Relaxed structures from a DFT study of the aqueous cleavage of the Si-Si bond of Si(OSiH3)(SiH3)(OH)-SiH3 (a cluster model of silicon with oxygen) by water; 3 further explicit waters

They can include metastable forms and fragments. Learned potentials proposed many of the starting structures.

The reactants' complex (18 H, 6 O and 4 Si atoms, singlet), relaxed in B3LYP-D4 in a continuum of water:
28
pbc="F F F"
O 0.353 0.607 -1.428
Si 0.542 1.23 0.096
Si -0.996 2.967 0.486
O 0.183 0.05 1.211
Si 0.891 -1.04 2.236
Si 2.809 1.845 0.265
O -2.186 0.239 -2.108
O 1.152 -2.063 -1.488
O -2.469 -1.079 0.262
O -1.134 -3.302 -0.621
H -0.588 0.511 -1.763
H -0.901 4.007 -0.572
H -0.715 3.603 1.801
H -2.384 2.431 0.507
H 0.32 -2.379 1.973
H 0.608 -0.64 3.634
H 2.355 -1.052 2.004
H 3.158 2.146 1.679
H 3.696 0.759 -0.228
H 3.047 3.064 -0.553
H -2.712 1.053 -2.128
H -2.43 -0.215 -1.259
H 0.917 -1.111 -1.563
H 1.454 -2.323 -2.372
H -2.023 -1.919 -0.016
H -1.784 -0.615 0.773
H -0.287 -2.905 -0.947
H -0.874 -3.874 0.116

The products' complex (18 H, 6 O and 4 Si atoms, singlet), relaxed in B3LYP-D4 in a continuum of water:
28
pbc="F F F"
O 1.173 -0.923 -1.279
Si -0.019 -1.443 -0.275
Si 0.748 -3.21 1.053
O -0.458 -0.157 0.65
Si -1.641 0.831 1.22
Si 2.075 0.551 2.644
O -1.311 -2.011 -1.106
O -1.226 2.108 -2.298
O -2.52 -0.252 -2.716
O 1.386 1.796 -1.372
H 1.322 0.053 -1.335
H 0.916 -4.443 0.237
H 2.057 -2.886 1.677
H -0.227 -3.503 2.138
H -1.283 2.238 0.927
H -2.937 0.504 0.577
H -1.758 0.651 2.687
H 1.207 -0.482 3.256
H 2.652 0.046 1.377
H 3.178 0.875 3.584
H 1.289 1.781 2.384
H -1.776 -1.389 -1.735
H -1.688 2.705 -1.69
H -0.312 2.033 -1.94
H 1.541 2.176 -0.491
H -2.05 0.61 -2.573
H -2.398 -0.454 -3.656
H 2.061 2.196 -1.943

An intermediate (18 H, 6 O and 4 Si atoms, singlet), relaxed in B3LYP-D4 in a continuum of water:
28
pbc="F F F"
O -1.079 -0.147 1.254
Si 0.371 -0.73 0.509
Si 1.516 -2.511 1.561
O -0.664 -1.831 -0.496
Si -0.545 -3.118 -1.479
Si 1.099 0.277 -1.495
O -2.476 2.622 -1.37
O 1.331 0.47 1.479
O 0.871 3.049 1.223
O -1.564 2.351 1.045
H -1.85 -0.65 0.943
H 2.883 -2.681 0.984
H 0.85 -3.843 1.455
H 1.72 -2.245 3.018
H -0.94 -2.765 -2.871
H -1.435 -4.22 -1.022
H 0.846 -3.652 -1.53
H 2.149 1.333 -1.4
H 1.62 -0.761 -2.435
H -0.063 0.901 -2.199
H -1.849 2.204 -1.983
H -2.542 3.544 -1.668
H 1.271 0.347 2.44
H -0.611 2.756 1.083
H 1.263 3.388 0.403
H 1.158 2.084 1.29
H -1.412 1.335 1.157
H -1.919 2.491 0.101

An intermediate (18 H, 6 O and 4 Si atoms, singlet), relaxed in B3LYP-D4 in a continuum of water:
28
pbc="F F F"
O -0.391 0.377 -1.582
Si -0.493 1.354 -0.228
Si -2.725 1.843 0.271
O 0.331 2.734 -0.521
Si 1.812 3.465 -0.443
Si -1.405 -1.888 2.182
O 0.295 0.54 0.952
O 0.143 -3.684 -0.715
O 2.672 -0.659 0.301
O 1.32 -1.611 -1.636
H -0.748 0.689 -2.428
H -3.534 0.598 0.272
H -2.816 2.483 1.609
H -3.28 2.776 -0.746
H 2.856 2.552 -0.968
H 1.752 4.693 -1.266
H 2.122 3.813 0.964
H -1.021 -2.679 3.425
H -2.886 -1.717 2.495
H -1.576 -3.098 1.253
H 1.962 -1.285 -0.892
H -0.226 -0.246 1.398
H -0.487 -3.432 -0.006
H -0.392 -4.151 -1.377
H 1.909 -0.133 0.649
H 3.336 -0.007 0.027
H 0.631 -0.878 -1.706
H 0.835 -2.449 -1.282
